Relaxed crystal structures

HgTh6Te5 (P4/mmm), relaxed in r2SCAN+rVV10:
{"group": "P4/mmm", "cell": {"a": 3.806, "c": 23.442}, "sites": [["Hg", "1c", 0.5, 0.5, 0], ["Th", "2g", 0, 0, 0.0843], ["Te", "2h", 0.5, 0.5, 0.1709], ["Th", "2g", 0, 0, 0.2519], ["Te", "2h", 0.5, 0.5, 0.3352], ["Th", "2g", 0, 0, 0.4173], ["Te", "1d", 0.5, 0.5, 0.5]]}

TaTe (P-6m2), relaxed in r2SCAN+rVV10:
{"group": "P-6m2", "cell": {"a": 3.639, "c": 3.688}, "sites": [["Ta", "1a", 0, 0, 0], ["Te", "1d", "1/3", "2/3", 0.5]]}

TaTe (Pnma), no spin, relaxed in r2SCAN+rVV10:
{"group": "Pnma", "cell": {"a": 7.309, "b": 3.626, "c": 6.556}, "sites": [["Ta", "4c", 0.0194, 0.25, 0.1615], ["Te", "4c", 0.1973, 0.25, 0.5665]]}

CuZr5Te4 (P-6m2), relaxed in r2SCAN+rVV10:
{"group": "P-6m2", "cell": {"a": 3.719, "c": 19.223}, "sites": [["Cu", "1c", "1/3", "2/3", 0], ["Zr", "2g", 0, 0, 0.0872], ["Te", "2h", "1/3", "2/3", 0.1935], ["Zr", "2g", 0, 0, 0.296], ["Te", "2h", "1/3", "2/3", 0.3979], ["Zr", "1b", 0, 0, 0.5]]}

CdTh6Te5 (P4/mmm), relaxed in r2SCAN+rVV10:
{"group": "P4/mmm", "cell": {"a": 3.811, "c": 23.505}, "sites": [["Cd", "1c", 0.5, 0.5, 0], ["Th", "2g", 0, 0, 0.0856], ["Te", "2h", 0.5, 0.5, 0.1721], ["Th", "2g", 0, 0, 0.2526], ["Te", "2h", 0.5, 0.5, 0.3357], ["Th", "2g", 0, 0, 0.4176], ["Te", "1d", 0.5, 0.5, 0.5]]}

HgTh6Te5 (P4/mmm), relaxed in r2SCAN+rVV10:
{"group": "P4/mmm", "cell": {"a": 5.416, "c": 11.579}, "sites": [["Hg", "1a", 0, 0, 0], ["Te", "1c", 0.5, 0.5, 0], ["Th", "4i", 0, 0.5, 0.1646], ["Te", "2g", 0, 0, 0.3353], ["Te", "2h", 0.5, 0.5, 0.3334], ["Th", "2e", 0, 0.5, 0.5]]}

HgTh6Te5 (P4/mmm), no spin, relaxed in r2SCAN+rVV10:
{"group": "P4/mmm", "cell": {"a": 3.84, "c": 46.021}, "sites": [["Th", "1a", 0, 0, 0], ["Hg", "2h", 0.5, 0.5, 0.0394], ["Th", "2g", 0, 0, 0.082], ["Te", "2h", 0.5, 0.5, 0.1238], ["Th", "2g", 0, 0, 0.1651], ["Te", "2h", 0.5, 0.5, 0.2075], ["Th", "2g", 0, 0, 0.2491], ["Te", "2h", 0.5, 0.5, 0.291], ["Th", "2g", 0, 0, 0.3327], ["Te", "2h", 0.5, 0.5, 0.3745], ["Th", "2g", 0, 0, 0.4164], ["Te", "2h", 0.5, 0.5, 0.4582], ["Th", "1b", 0, 0, 0.5]]}

HgTh6Te5 (P4/mmm), relaxed in r2SCAN+rVV10:
{"group": "P4/mmm", "cell": {"a": 3.84, "c": 46.025}, "sites": [["Th", "1a", 0, 0, 0], ["Hg", "2h", 0.5, 0.5, 0.0394], ["Th", "2g", 0, 0, 0.082], ["Te", "2h", 0.5, 0.5, 0.1238], ["Th", "2g", 0, 0, 0.1651], ["Te", "2h", 0.5, 0.5, 0.2075], ["Th", "2g", 0, 0, 0.2491], ["Te", "2h", 0.5, 0.5, 0.291], ["Th", "2g", 0, 0, 0.3327], ["Te", "2h", 0.5, 0.5, 0.3745], ["Th", "2g", 0, 0, 0.4164], ["Te", "2h", 0.5, 0.5, 0.4582], ["Th", "1b", 0, 0, 0.5]]}
